Relaxed structures from a DFT study of an adlayer of C6H6 on Al-terminated Al3Ti(110)

They can include metastable forms and reference structures, such as a clean host or a free molecule. Learned potentials proposed many of the starting structures, and made any amorphous part.

A slab (Al66C18H18Ti18), relaxed in rev-vdW-DF2 with the first 48 atoms held:
120
Lattice="10.842 0 0 -2.7105 12.9145 0 0 0 27.5" pbc="T T F"
Al 1.355 2.152 6
Al 4.066 2.152 6
Al 6.776 2.152 6
Al 9.487 2.152 6
Al -1.355 6.457 6
Al 1.355 6.457 6
Al 4.066 6.457 6
Al 6.776 6.457 6
Al -1.355 10.762 6
Al 1.355 10.762 6
Al 4.066 10.762 6
Al 6.776 10.762 6
Al 0 0 7.355
Ti 2.711 0 7.355
Al 5.421 0 7.355
Ti 8.132 0 7.355
Ti 0 4.305 7.355
Al 2.71 4.305 7.355
Ti 5.421 4.305 7.355
Al 8.132 4.305 7.355
Al 0 8.61 7.355
Ti 2.711 8.61 7.355
Al 5.421 8.61 7.355
Ti 8.131 8.61 7.355
Al 1.355 2.152 8.71
Al 4.066 2.152 8.71
Al 6.776 2.152 8.71
Al 9.487 2.152 8.71
Al -1.355 6.457 8.71
Al 1.355 6.457 8.71
Al 4.066 6.457 8.71
Al 6.776 6.457 8.71
Al -1.355 10.762 8.71
Al 1.355 10.762 8.71
Al 4.066 10.762 8.71
Al 6.776 10.762 8.71
Ti 0 0 10.066
Al 2.711 0 10.066
Ti 5.421 0 10.066
Al 8.132 0 10.066
Al 0 4.305 10.066
Ti 2.71 4.305 10.066
Al 5.421 4.305 10.066
Ti 8.132 4.305 10.066
Ti 0 8.61 10.066
Al 2.711 8.61 10.066
Ti 5.421 8.61 10.066
Al 8.131 8.61 10.066
Al 1.356 2.153 11.406
Al 4.066 2.153 11.409
Al 6.775 2.151 11.404
Al 9.487 2.151 11.399
Al -1.355 6.457 11.415
Al 1.355 6.458 11.414
Al 4.065 6.458 11.403
Al 6.777 6.456 11.411
Al -1.356 10.761 11.398
Al 1.356 10.762 11.395
Al 4.067 10.762 11.409
Al 6.776 10.761 11.411
Ti 8.131 0.006 12.784
Ti 0.001 4.303 12.777
Ti 5.421 4.304 12.777
Ti 2.711 8.609 12.782
Ti 8.131 8.611 12.782
Ti -0.001 12.905 12.779
Al -0.001 0.001 12.972
Al 2.712 4.311 12.962
Al 8.133 4.301 12.963
Al 0 8.61 12.971
Al 5.422 8.606 12.962
Al 2.71 12.913 12.971
Al 1.361 2.154 14.048
Al 4.062 2.15 14.054
Al 6.772 2.155 14.063
Al 9.489 2.155 14.06
Al -1.355 6.454 14.069
Al 1.353 6.452 14.074
Al 4.062 6.458 14.063
Al 6.778 6.456 14.06
Al -1.359 10.764 14.055
Al 1.357 10.761 14.054
Al 4.071 10.756 14.055
Al 6.773 10.76 14.061
H 4.544 4.282 16.581
H 9.483 4.255 16.822
H 2.184 3.576 16.893
H 1.633 9.154 16.864
H 7.005 4.287 17.011
H -0.828 8.797 16.993
C 0.966 10.004 17.025
C 8.942 3.337 17.067
C 3.837 4.953 17.074
C -0.415 9.803 17.101
C 1.491 11.297 17.145
H 2.571 11.451 17.081
H -0.11 2.132 17.181
C 7.55 3.353 17.166
C 2.509 4.558 17.247
C 9.641 2.14 17.254
H 8.494 10.739 17.341
C -1.269 10.896 17.286
C 0.638 12.386 17.341
H 3.759 0.48 17.423
C 6.857 2.171 17.446
H 5.29 6.529 17.365
C -0.74 12.186 17.409
H 1.302 0.123 17.548
C 8.948 0.96 17.538
H 5.768 2.187 17.528
C 4.252 6.217 17.504
C 7.557 0.976 17.633
H 9.493 0.024 17.675
C 1.595 5.427 17.847
H 7.014 0.054 17.851
H 0.556 5.119 17.985
C 3.338 7.084 18.108
C 2.01 6.689 18.279
H 3.663 8.071 18.443
H 1.296 7.365 18.752

A slab (Al66C18H18Ti18), relaxed in rev-vdW-DF2 with the first 48 atoms held:
120
Lattice="10.842 0 0 -2.7105 12.9145 0 0 0 27.5" pbc="T T F"
Al 1.355 2.152 6
Al 4.066 2.152 6
Al 6.776 2.152 6
Al 9.487 2.152 6
Al -1.355 6.457 6
Al 1.355 6.457 6
Al 4.066 6.457 6
Al 6.776 6.457 6
Al -1.355 10.762 6
Al 1.355 10.762 6
Al 4.066 10.762 6
Al 6.776 10.762 6
Al 0 0 7.355
Ti 2.711 0 7.355
Al 5.421 0 7.355
Ti 8.132 0 7.355
Ti 0 4.305 7.355
Al 2.71 4.305 7.355
Ti 5.421 4.305 7.355
Al 8.132 4.305 7.355
Al 0 8.61 7.355
Ti 2.711 8.61 7.355
Al 5.421 8.61 7.355
Ti 8.131 8.61 7.355
Al 1.355 2.152 8.71
Al 4.066 2.152 8.71
Al 6.776 2.152 8.71
Al 9.487 2.152 8.71
Al -1.355 6.457 8.71
Al 1.355 6.457 8.71
Al 4.066 6.457 8.71
Al 6.776 6.457 8.71
Al -1.355 10.762 8.71
Al 1.355 10.762 8.71
Al 4.066 10.762 8.71
Al 6.776 10.762 8.71
Ti 0 0 10.066
Al 2.711 0 10.066
Ti 5.421 0 10.066
Al 8.132 0 10.066
Al 0 4.305 10.066
Ti 2.71 4.305 10.066
Al 5.421 4.305 10.066
Ti 8.132 4.305 10.066
Ti 0 8.61 10.066
Al 2.711 8.61 10.066
Ti 5.421 8.61 10.066
Al 8.131 8.61 10.066
Al 1.354 2.153 11.395
Al 4.066 2.153 11.4
Al 6.776 2.154 11.412
Al 9.485 2.153 11.408
Al -1.355 6.456 11.403
Al 1.355 6.456 11.414
Al 4.065 6.458 11.415
Al 6.775 6.458 11.41
Al -1.356 10.762 11.409
Al 1.354 10.761 11.406
Al 4.065 10.763 11.4
Al 6.777 10.764 11.405
Ti 2.71 0.009 12.779
Ti -0.002 4.305 12.782
Ti 5.42 4.303 12.782
Ti 2.708 8.611 12.777
Ti 8.13 8.611 12.776
Ti 5.42 12.909 12.786
Al -0.001 0.002 12.971
Al 5.421 -0.001 12.973
Al 2.709 4.305 12.971
Al 8.129 4.309 12.962
Al -0.003 8.603 12.962
Al 5.418 8.614 12.963
Al 1.347 10.761 14.047
Al 4.067 2.15 14.056
Al 1.351 2.154 14.054
Al 6.777 2.154 14.064
Al 9.479 2.159 14.053
Al -1.354 6.457 14.063
Al 1.356 6.462 14.075
Al 4.064 6.46 14.069
Al 6.773 6.459 14.059
Al -1.354 10.764 14.054
Al 4.062 10.759 14.061
Al 6.779 10.759 14.064
H 8.938 8.615 16.575
H 4.033 8.638 16.79
H 0.881 3.614 16.872
H 0.449 9.34 16.882
H 0.092 1.256 17.041
C 1.599 2.807 17.033
H 3.311 4.128 17.041
H 6.506 8.602 17.036
C 1.157 1.481 17.131
C 2.963 3.096 17.134
C -1.19 7.948 17.064
C 4.567 9.551 17.063
C 0.135 8.353 17.234
C 5.957 9.534 17.194
H 2.774 10.755 17.156
C 2.076 0.448 17.332
C 3.883 2.06 17.322
C 3.863 10.746 17.254
C 3.437 0.737 17.425
H 4.949 2.286 17.395
H 8.212 6.36 17.355
H -0.98 12.328 17.398
C 9.249 6.679 17.491
C 6.643 10.71 17.511
H 7.73 10.695 17.619
C 4.549 11.921 17.573
H 1.447 12.843 17.568
C 5.938 11.902 17.701
H 4.001 12.855 17.713
C 1.059 7.489 17.825
H 2.096 7.805 17.959
H 6.474 12.82 17.951
C -0.671 5.817 18.088
C 0.656 6.222 18.254
H -0.987 4.827 18.424
H 1.378 5.549 18.721

A slab (Al66C18H18Ti18), relaxed in rev-vdW-DF2 with the first 48 atoms held:
120
Lattice="10.842 0 0 -2.7105 12.9145 0 0 0 27.5" pbc="T T F"
Al 1.355 2.152 6
Al 4.066 2.152 6
Al 6.776 2.152 6
Al 9.487 2.152 6
Al -1.355 6.457 6
Al 1.355 6.457 6
Al 4.066 6.457 6
Al 6.776 6.457 6
Al -1.355 10.762 6
Al 1.355 10.762 6
Al 4.066 10.762 6
Al 6.776 10.762 6
Al 0 0 7.355
Ti 2.711 0 7.355
Al 5.421 0 7.355
Ti 8.132 0 7.355
Ti 0 4.305 7.355
Al 2.71 4.305 7.355
Ti 5.421 4.305 7.355
Al 8.132 4.305 7.355
Al 0 8.61 7.355
Ti 2.711 8.61 7.355
Al 5.421 8.61 7.355
Ti 8.131 8.61 7.355
Al 1.355 2.152 8.71
Al 4.066 2.152 8.71
Al 6.776 2.152 8.71
Al 9.487 2.152 8.71
Al -1.355 6.457 8.71
Al 1.355 6.457 8.71
Al 4.066 6.457 8.71
Al 6.776 6.457 8.71
Al -1.355 10.762 8.71
Al 1.355 10.762 8.71
Al 4.066 10.762 8.71
Al 6.776 10.762 8.71
Ti 0 0 10.066
Al 2.711 0 10.066
Ti 5.421 0 10.066
Al 8.132 0 10.066
Al 0 4.305 10.066
Ti 2.71 4.305 10.066
Al 5.421 4.305 10.066
Ti 8.132 4.305 10.066
Ti 0 8.61 10.066
Al 2.711 8.61 10.066
Ti 5.421 8.61 10.066
Al 8.131 8.61 10.066
Al 1.354 2.151 11.403
Al 4.065 2.151 11.404
Al 6.776 2.154 11.408
Al 9.485 2.153 11.407
Al -1.357 6.458 11.405
Al 1.355 6.456 11.412
Al 4.065 6.457 11.415
Al 6.775 6.459 11.411
Al -1.355 10.762 11.41
Al 1.353 10.762 11.409
Al 4.064 10.762 11.396
Al 6.776 10.762 11.395
Ti 2.708 0.006 12.786
Ti -0.002 4.304 12.777
Ti 5.419 4.305 12.779
Ti 2.708 8.612 12.781
Ti 8.13 8.609 12.783
Ti 5.419 12.905 12.776
Al 5.419 0 12.97
Al 2.709 4.301 12.963
Al 8.129 4.313 12.961
Al -0.001 8.607 12.961
Al 5.419 8.611 12.972
Al 8.129 12.913 12.971
Al 9.48 2.153 14.049
Al 1.349 2.154 14.063
Al 4.066 2.153 14.065
Al 6.778 2.153 14.052
Al 1.354 6.457 14.063
Al 4.062 6.456 14.068
Al 6.772 6.455 14.072
Al 9.483 6.46 14.064
Al -1.353 10.757 14.058
Al 1.349 10.761 14.058
Al 4.059 10.765 14.053
Al 6.777 10.762 14.054
H 9.557 4.145 16.609
H 7.096 3.863 16.773
H 3.753 4.362 16.82
H 1.275 4.195 16.859
H 5.053 8.777 17.042
H 7.382 9.653 16.996
C 1.882 3.326 17.123
C 3.275 3.421 17.105
C 8.952 4.922 17.082
C 5.233 9.853 17.105
C 6.541 10.346 17.069
C 6.769 11.727 17.125
H 7.79 12.111 17.077
C 7.567 4.764 17.175
H 3.134 10.357 17.206
C 4.155 10.742 17.183
C 4.388 12.121 17.243
C 5.693 12.612 17.221
H 8.581 0.775 17.252
H 3.546 12.814 17.286
C 4.055 2.305 17.424
H 5.144 2.381 17.415
H 0.178 2.046 17.482
C 1.268 2.116 17.462
H -0.205 6.216 17.484
C 9.555 6.087 17.564
C 2.048 1.004 17.785
C 3.44 1.098 17.766
H 5.704 5.641 17.83
C 6.787 5.766 17.755
H 4.045 0.225 18.018
H 1.573 0.06 18.057
C 8.775 7.088 18.146
C 7.392 6.926 18.245
H -1.594 7.997 18.525
H 6.783 7.704 18.709

A slab (Al66C18H18Ti18), relaxed in rev-vdW-DF2 with the first 48 atoms held:
120
Lattice="10.842 0 0 -2.7105 12.9145 0 0 0 27.5" pbc="T T F"
Al 1.355 2.152 6
Al 4.066 2.152 6
Al 6.776 2.152 6
Al 9.487 2.152 6
Al -1.355 6.457 6
Al 1.355 6.457 6
Al 4.066 6.457 6
Al 6.776 6.457 6
Al -1.355 10.762 6
Al 1.355 10.762 6
Al 4.066 10.762 6
Al 6.776 10.762 6
Al 0 0 7.355
Ti 2.711 0 7.355
Al 5.421 0 7.355
Ti 8.132 0 7.355
Ti 0 4.305 7.355
Al 2.71 4.305 7.355
Ti 5.421 4.305 7.355
Al 8.132 4.305 7.355
Al 0 8.61 7.355
Ti 2.711 8.61 7.355
Al 5.421 8.61 7.355
Ti 8.131 8.61 7.355
Al 1.355 2.152 8.71
Al 4.066 2.152 8.71
Al 6.776 2.152 8.71
Al 9.487 2.152 8.71
Al -1.355 6.457 8.71
Al 1.355 6.457 8.71
Al 4.066 6.457 8.71
Al 6.776 6.457 8.71
Al -1.355 10.762 8.71
Al 1.355 10.762 8.71
Al 4.066 10.762 8.71
Al 6.776 10.762 8.71
Ti 0 0 10.066
Al 2.711 0 10.066
Ti 5.421 0 10.066
Al 8.132 0 10.066
Al 0 4.305 10.066
Ti 2.71 4.305 10.066
Al 5.421 4.305 10.066
Ti 8.132 4.305 10.066
Ti 0 8.61 10.066
Al 2.711 8.61 10.066
Ti 5.421 8.61 10.066
Al 8.131 8.61 10.066
Al 1.356 2.153 11.406
Al 4.066 2.153 11.409
Al 6.776 2.151 11.404
Al 9.487 2.152 11.4
Al -1.355 6.457 11.415
Al 1.355 6.459 11.414
Al 4.065 6.458 11.402
Al 6.777 6.456 11.41
Al -1.356 10.762 11.398
Al 1.356 10.762 11.395
Al 4.067 10.762 11.409
Al 6.776 10.762 11.411
Ti 8.131 0.007 12.784
Ti 0.001 4.303 12.778
Ti 5.421 4.305 12.776
Ti 2.711 8.61 12.782
Ti 8.131 8.612 12.782
Ti 0 12.906 12.779
Al -0.001 0.002 12.972
Al 5.421 0 12.971
Al 2.712 4.311 12.962
Al 8.133 4.302 12.963
Al 0 8.611 12.971
Al 5.422 8.608 12.962
Al 1.361 2.155 14.049
Al 4.062 2.151 14.054
Al 6.771 2.156 14.063
Al 9.489 2.156 14.061
Al -1.355 6.455 14.069
Al 1.353 6.452 14.074
Al 4.062 6.46 14.061
Al 6.778 6.457 14.058
Al -1.358 10.766 14.055
Al 1.359 10.763 14.053
Al 4.071 10.757 14.055
Al 6.773 10.761 14.062
H 4.686 4.408 16.547
H 9.559 4.241 16.821
H 2.399 3.506 16.894
H 1.41 9.015 16.892
H 7.086 4.376 17.01
H -1.077 8.922 17.003
C 0.836 9.931 17.042
C 8.982 3.348 17.07
C 3.934 5.016 17.056
C -0.56 9.88 17.105
H 2.585 11.199 17.107
H -0.121 2.071 17.191
C 7.592 3.421 17.168
C 2.646 4.512 17.248
C 1.494 11.161 17.156
C 9.632 2.123 17.263
H 5.257 6.705 17.334
H 8.458 11.018 17.318
C -1.294 11.059 17.273
C 0.759 12.338 17.331
H 3.985 0.384 17.405
C -0.633 12.287 17.387
H 1.502 0.292 17.51
H 5.763 2.33 17.532
C 6.851 2.269 17.451
C 4.25 6.308 17.487
C 7.501 1.047 17.642
C 8.891 0.974 17.552
H 9.399 0.018 17.695
H 6.92 0.148 17.86
C 1.673 5.298 17.866
H 0.666 4.905 18.019
C 3.277 7.094 18.11
C 1.989 6.589 18.298
H 3.524 8.103 18.447
H 1.228 7.202 18.786

A slab (Al66C24H24Ti18), relaxed in rev-vdW-DF2 with the first 48 atoms held:
132
Lattice="10.842 0 0 -2.7105 12.9145 0 0 0 27.5" pbc="T T F"
Al 1.355 2.152 6
Al 4.066 2.152 6
Al 6.776 2.152 6
Al 9.487 2.152 6
Al -1.355 6.457 6
Al 1.355 6.457 6
Al 4.066 6.457 6
Al 6.776 6.457 6
Al -1.355 10.762 6
Al 1.355 10.762 6
Al 4.066 10.762 6
Al 6.776 10.762 6
Al 0 0 7.355
Ti 2.711 0 7.355
Al 5.421 0 7.355
Ti 8.132 0 7.355
Ti 0 4.305 7.355
Al 2.71 4.305 7.355
Ti 5.421 4.305 7.355
Al 8.132 4.305 7.355
Al 0 8.61 7.355
Ti 2.711 8.61 7.355
Al 5.421 8.61 7.355
Ti 8.131 8.61 7.355
Al 1.355 2.152 8.71
Al 4.066 2.152 8.71
Al 6.776 2.152 8.71
Al 9.487 2.152 8.71
Al -1.355 6.457 8.71
Al 1.355 6.457 8.71
Al 4.066 6.457 8.71
Al 6.776 6.457 8.71
Al -1.355 10.762 8.71
Al 1.355 10.762 8.71
Al 4.066 10.762 8.71
Al 6.776 10.762 8.71
Ti 0 0 10.066
Al 2.711 0 10.066
Ti 5.421 0 10.066
Al 8.132 0 10.066
Al 0 4.305 10.066
Ti 2.71 4.305 10.066
Al 5.421 4.305 10.066
Ti 8.132 4.305 10.066
Ti 0 8.61 10.066
Al 2.711 8.61 10.066
Ti 5.421 8.61 10.066
Al 8.131 8.61 10.066
Al 4.055 2.131 11.408
Al 6.774 2.148 11.39
Al 9.492 2.151 11.401
Al 1.351 6.459 11.397
Al 4.062 6.454 11.409
Al 6.768 6.461 11.403
Al 9.479 6.468 11.395
Al -1.352 10.768 11.408
Al 1.353 10.759 11.407
Al 4.064 10.763 11.396
Al 6.785 10.771 11.397
Al 1.365 2.147 11.511
Ti -0.049 4.339 12.745
Ti 5.407 4.298 12.767
Ti 2.711 8.59 12.788
Ti 8.126 8.622 12.773
Ti 5.436 12.909 12.772
Ti 2.742 0.005 12.872
Al 2.686 4.266 12.919
Al 8.097 4.321 12.941
Al 2.752 12.88 12.881
Al 0.015 0.055 13.031
Al -0.004 8.59 12.959
Al 5.422 8.605 12.972
Al 4.193 2.182 14.039
Al 6.807 2.151 14.043
Al 6.758 6.456 14.049
Al 9.455 6.453 14.033
Al 4.069 10.748 14.036
Al 9.404 2.189 14.052
Al 1.333 6.425 14.063
Al 4.058 6.44 14.068
Al -1.359 10.731 14.058
Al 1.381 10.716 14.059
Al 6.781 10.756 14.062
Al 1.139 2.39 14.287
H 2.552 0.191 14.939
C 3.193 1.037 15.39
C 2.187 2.041 15.992
H 2.647 3.046 16.143
H 2.331 12.885 16.115
C 4.053 0.351 16.402
H 6.112 4.941 16.825
H 5.249 9.139 16.829
H 5.668 11.603 16.824
H -0.173 6.696 16.931
C 6.248 9.525 17.04
C 6.489 10.905 17.009
H 1.181 4.619 17.065
C 6.787 4.167 17.2
H 8.524 5.451 17.188
C 0.888 6.757 17.184
C 7.78 11.395 17.233
H 7.979 12.467 17.189
C 1.621 1.587 17.286
H 5.24 2.655 17.311
C 1.648 5.585 17.269
C 7.292 8.642 17.32
H 0.893 8.915 17.348
C 8.139 4.449 17.396
H 7.103 7.567 17.351
C 1.481 7.998 17.43
C 6.297 2.884 17.457
C -2.016 10.507 17.497
C 3.001 5.655 17.604
C 8.578 9.133 17.554
C 3.588 0.186 17.666
H 0.689 2.031 17.651
H 3.593 4.739 17.681
H -1.01 10.896 17.668
C 9.003 3.449 17.848
C 2.832 8.065 17.767
H -1.452 8.441 17.782
C 7.162 1.883 17.905
C 3.593 6.896 17.855
H 10.057 3.679 18.013
H 3.292 9.035 17.969
C 2.287 0.693 18.06
H 6.775 0.881 18.103
C 8.516 2.165 18.1
H 4.648 6.95 18.132
H 1.488 12.586 18.415
H 9.191 1.382 18.454
H 1.877 0.393 19.029

A slab (Al66C24H24Ti18), relaxed in rev-vdW-DF2 with the first 48 atoms held:
132
Lattice="10.842 0 0 -2.7105 12.9145 0 0 0 27.5" pbc="T T F"
Al 1.355 2.152 6
Al 4.066 2.152 6
Al 6.776 2.152 6
Al 9.487 2.152 6
Al -1.355 6.457 6
Al 1.355 6.457 6
Al 4.066 6.457 6
Al 6.776 6.457 6
Al -1.355 10.762 6
Al 1.355 10.762 6
Al 4.066 10.762 6
Al 6.776 10.762 6
Al 0 0 7.355
Ti 2.711 0 7.355
Al 5.421 0 7.355
Ti 8.132 0 7.355
Ti 0 4.305 7.355
Al 2.71 4.305 7.355
Ti 5.421 4.305 7.355
Al 8.132 4.305 7.355
Al 0 8.61 7.355
Ti 2.711 8.61 7.355
Al 5.421 8.61 7.355
Ti 8.131 8.61 7.355
Al 1.355 2.152 8.71
Al 4.066 2.152 8.71
Al 6.776 2.152 8.71
Al 9.487 2.152 8.71
Al -1.355 6.457 8.71
Al 1.355 6.457 8.71
Al 4.066 6.457 8.71
Al 6.776 6.457 8.71
Al -1.355 10.762 8.71
Al 1.355 10.762 8.71
Al 4.066 10.762 8.71
Al 6.776 10.762 8.71
Ti 0 0 10.066
Al 2.711 0 10.066
Ti 5.421 0 10.066
Al 8.132 0 10.066
Al 0 4.305 10.066
Ti 2.71 4.305 10.066
Al 5.421 4.305 10.066
Ti 8.132 4.305 10.066
Ti 0 8.61 10.066
Al 2.711 8.61 10.066
Ti 5.421 8.61 10.066
Al 8.131 8.61 10.066
Al 4.054 2.131 11.411
Al 6.773 2.148 11.39
Al 9.49 2.151 11.401
Al 1.35 6.46 11.396
Al 4.061 6.455 11.409
Al 6.767 6.461 11.402
Al 9.478 6.469 11.395
Al -1.354 10.768 11.408
Al 1.351 10.759 11.407
Al 4.062 10.764 11.395
Al 6.783 10.771 11.398
Al 1.364 2.147 11.507
Ti -0.052 4.341 12.743
Ti 5.404 4.299 12.768
Ti 2.708 8.59 12.788
Ti 8.124 8.623 12.773
Ti 5.432 12.909 12.772
Ti 2.738 0.005 12.871
Al 2.683 4.267 12.918
Al 8.093 4.322 12.94
Al 2.748 12.883 12.884
Al 0.011 0.055 13.029
Al -0.007 8.592 12.96
Al 5.42 8.607 12.972
Al 4.188 2.184 14.046
Al 6.802 2.152 14.043
Al 6.755 6.457 14.048
Al 9.452 6.452 14.032
Al 4.065 10.749 14.034
Al 9.398 2.19 14.05
Al 1.331 6.427 14.061
Al 4.056 6.441 14.067
Al -1.362 10.734 14.059
Al 1.378 10.718 14.06
Al 6.778 10.757 14.063
Al 1.132 2.387 14.274
H 2.555 0.199 14.942
C 3.183 1.052 15.401
C 2.159 2.048 15.988
H 2.611 3.055 16.147
H 2.312 12.909 16.16
C 4.029 0.373 16.43
H 6.181 4.98 16.766
H 5.243 9.039 16.834
H 5.575 11.515 16.826
H 1.045 4.691 16.945
H -0.196 6.842 16.893
C 6.227 9.46 17.05
C 6.419 10.848 17.016
H 5.252 2.717 17.244
C 6.825 4.206 17.192
C 1.557 5.62 17.207
C 0.86 6.833 17.173
C 7.691 11.384 17.243
H 7.852 12.463 17.196
C 1.57 1.591 17.27
H 8.578 5.467 17.255
C 7.299 8.616 17.341
C 6.304 2.934 17.443
H 7.147 7.535 17.379
C 8.168 4.475 17.458
C 1.509 8.027 17.497
H 0.968 8.976 17.458
C -2.076 10.534 17.515
H 0.625 2.027 17.611
H 3.451 4.657 17.604
C 2.907 5.603 17.568
C 8.565 9.153 17.579
C 3.541 0.206 17.686
H -1.083 10.958 17.684
H -1.441 8.493 17.816
C 3.555 6.798 17.892
C 2.855 8.007 17.859
C 7.128 1.93 17.953
C 8.991 3.472 17.975
C 2.228 0.703 18.057
H 6.717 0.936 18.145
H 3.36 8.939 18.122
C 8.473 2.198 18.219
H 10.037 3.692 18.197
H 4.608 6.783 18.184
H 1.431 12.61 18.445
H 9.117 1.414 18.623
H 1.803 0.399 19.018

A slab (Al66C24H24Ti18), relaxed in rev-vdW-DF2 with the first 48 atoms held:
132
Lattice="10.842 0 0 -2.7105 12.9145 0 0 0 27.5" pbc="T T F"
Al 1.355 2.152 6
Al 4.066 2.152 6
Al 6.776 2.152 6
Al 9.487 2.152 6
Al -1.355 6.457 6
Al 1.355 6.457 6
Al 4.066 6.457 6
Al 6.776 6.457 6
Al -1.355 10.762 6
Al 1.355 10.762 6
Al 4.066 10.762 6
Al 6.776 10.762 6
Al 0 0 7.355
Ti 2.711 0 7.355
Al 5.421 0 7.355
Ti 8.132 0 7.355
Ti 0 4.305 7.355
Al 2.71 4.305 7.355
Ti 5.421 4.305 7.355
Al 8.132 4.305 7.355
Al 0 8.61 7.355
Ti 2.711 8.61 7.355
Al 5.421 8.61 7.355
Ti 8.131 8.61 7.355
Al 1.355 2.152 8.71
Al 4.066 2.152 8.71
Al 6.776 2.152 8.71
Al 9.487 2.152 8.71
Al -1.355 6.457 8.71
Al 1.355 6.457 8.71
Al 4.066 6.457 8.71
Al 6.776 6.457 8.71
Al -1.355 10.762 8.71
Al 1.355 10.762 8.71
Al 4.066 10.762 8.71
Al 6.776 10.762 8.71
Ti 0 0 10.066
Al 2.711 0 10.066
Ti 5.421 0 10.066
Al 8.132 0 10.066
Al 0 4.305 10.066
Ti 2.71 4.305 10.066
Al 5.421 4.305 10.066
Ti 8.132 4.305 10.066
Ti 0 8.61 10.066
Al 2.711 8.61 10.066
Ti 5.421 8.61 10.066
Al 8.131 8.61 10.066
Al 1.357 2.154 11.385
Al 4.077 2.177 11.43
Al 9.484 2.153 11.393
Al 9.479 6.448 11.401
Al 1.356 6.455 11.403
Al 4.068 6.464 11.399
Al 6.775 6.454 11.403
Al -1.348 10.756 11.405
Al 1.361 10.764 11.402
Al 4.07 10.763 11.398
Al 6.784 10.751 11.407
Al 6.769 2.161 11.501
Ti 2.728 0.01 12.769
Ti -0.01 4.312 12.775
Ti 5.397 4.307 12.832
Ti 2.712 8.622 12.778
Ti 8.137 8.601 12.777
Ti 5.472 12.884 12.757
Al 5.449 0.055 12.939
Al 2.675 4.334 12.891
Al -2.673 12.89 12.941
Al 8.12 4.25 12.999
Al 0.001 8.611 12.978
Al 5.425 8.627 12.96
Al 1.339 2.149 14.032
Al 9.578 2.125 14.027
Al 4.044 6.489 14.048
Al 6.778 6.475 14.039
Al 1.366 10.785 14.043
Al 3.957 2.118 14.092
Al 1.349 6.474 14.065
Al 9.481 6.455 14.064
Al -1.332 10.778 14.064
Al 4.091 10.79 14.06
Al 6.804 10.757 14.063
Al 6.998 1.932 14.278
H 5.613 4.116 14.833
C 4.98 3.306 15.38
C 6.077 2.43 16.02
H 3.159 4.374 16.193
H 5.706 1.446 16.385
C 4.215 4.135 16.365
H 3.374 8.763 16.465
H -1.583 8.456 16.718
H 10.396 0.116 16.826
H 0.88 8.778 16.922
C -0.941 7.616 16.997
C 4.082 9.383 17.021
C 6.801 3.135 17.097
H 8.262 6.204 17.123
C 0.44 7.795 17.11
H 5.585 7.833 17.124
H 2.778 11.109 17.057
C 0.59 0.109 17.176
H 0.776 2.262 17.165
C 9.341 6.351 17.212
C 3.752 10.704 17.345
H -2.024 10.872 17.305
C 1.28 1.31 17.356
H 7.767 2.742 17.438
C 1.26 6.712 17.439
C 5.328 8.864 17.384
C -1.479 11.81 17.433
C 4.877 4.6 17.457
C -0.68 5.27 17.549
H 2.339 6.853 17.533
C 6.249 4.211 17.725
H 9.72 4.284 17.711
C 0.698 5.451 17.664
C 2.61 1.298 17.786
H 3.154 2.236 17.918
H 1.342 4.609 17.929
C -0.15 11.796 17.867
C 3.249 0.083 18.038
C 4.668 11.507 18.03
C 6.242 9.668 18.069
H 0.343 10.846 18.083
H 4.369 5.243 18.183
H 4.412 12.54 18.279
H 4.287 0.077 18.382
H 7.213 9.261 18.362
C 5.912 10.988 18.392
H 6.786 4.709 18.537
H 6.63 11.612 18.928
